Relaxed crystal structures

TmMn2Ge2 (I4/mmm), relaxed in r2SCAN:
{"group": "I4/mmm", "cell": {"a": 4.032, "c": 10.841}, "sites": [["Tm", "2a", 0, 0, 0], ["Mn", "4d", 0, 0.5, 0.25], ["Ge", "4e", 0, 0, 0.3854]]}

TmMnGe (P4/nmm), relaxed in r2SCAN:
{"group": "P4/nmm", "origin": 2, "cell": {"a": 4.017, "c": 7.117}, "sites": [["Tm", "2c", 0.25, 0.25, 0.6528], ["Mn", "2a", 0.75, 0.25, 0], ["Ge", "2c", 0.25, 0.25, 0.2342]]}

TmMn4Ge (Cmcm), relaxed in r2SCAN:
{"group": "Cmcm", "cell": {"a": 4.12, "b": 24.45, "c": 4.016}, "sites": [["Tm", "4c", 0, 0.298, 0.25], ["Ge", "4c", 0, 0.1764, 0.25], ["Mn", "4c", 0, 0.035, 0.25], ["Mn", "4c", 0, 0.4657, 0.25], ["Mn", "4c", 0, 0.6067, 0.25], ["Mn", "4c", 0, 0.8952, 0.25]]}

TmMn2Ge (Cmcm), relaxed in r2SCAN:
{"group": "Cmcm", "cell": {"a": 4.079, "b": 17.962, "c": 3.968}, "sites": [["Tm", "4c", 0, 0.3157, 0.25], ["Ge", "4c", 0, 0.1497, 0.25], ["Mn", "4c", 0, 0.5522, 0.25], ["Mn", "4c", 0, 0.9504, 0.25]]}

TmMn4Ge2 (P42/mnm), relaxed in r2SCAN:
{"group": "P4_2/mnm", "cell": {"a": 7.7, "c": 3.92}, "sites": [["Tm", "2a", 0, 0, 0], ["Mn", "8i", 0.1519, 0.5894, 0], ["Ge", "4f", 0.2921, 0.2921, 0]]}

TmMn4Ge2 (Cmmm), relaxed in r2SCAN:
{"group": "Cmmm", "cell": {"a": 4.023, "b": 14.71, "c": 4.027}, "sites": [["Tm", "2a", 0, 0, 0], ["Mn", "4j", 0, 0.1902, 0.5], ["Mn", "4i", 0, 0.3106, 0], ["Ge", "4j", 0, 0.4168, 0.5]]}

TmMn4Ge2 (R-3m), relaxed in r2SCAN:
{"group": "R-3m", "cell": {"a": 4.247, "c": 22.134}, "sites": [["Tm", "3a", 0, 0, 0], ["Mn", "6c", 0, 0, 0.4403], ["Mn", "6c", 0, 0, 0.14], ["Ge", "6c", 0, 0, 0.2557]]}
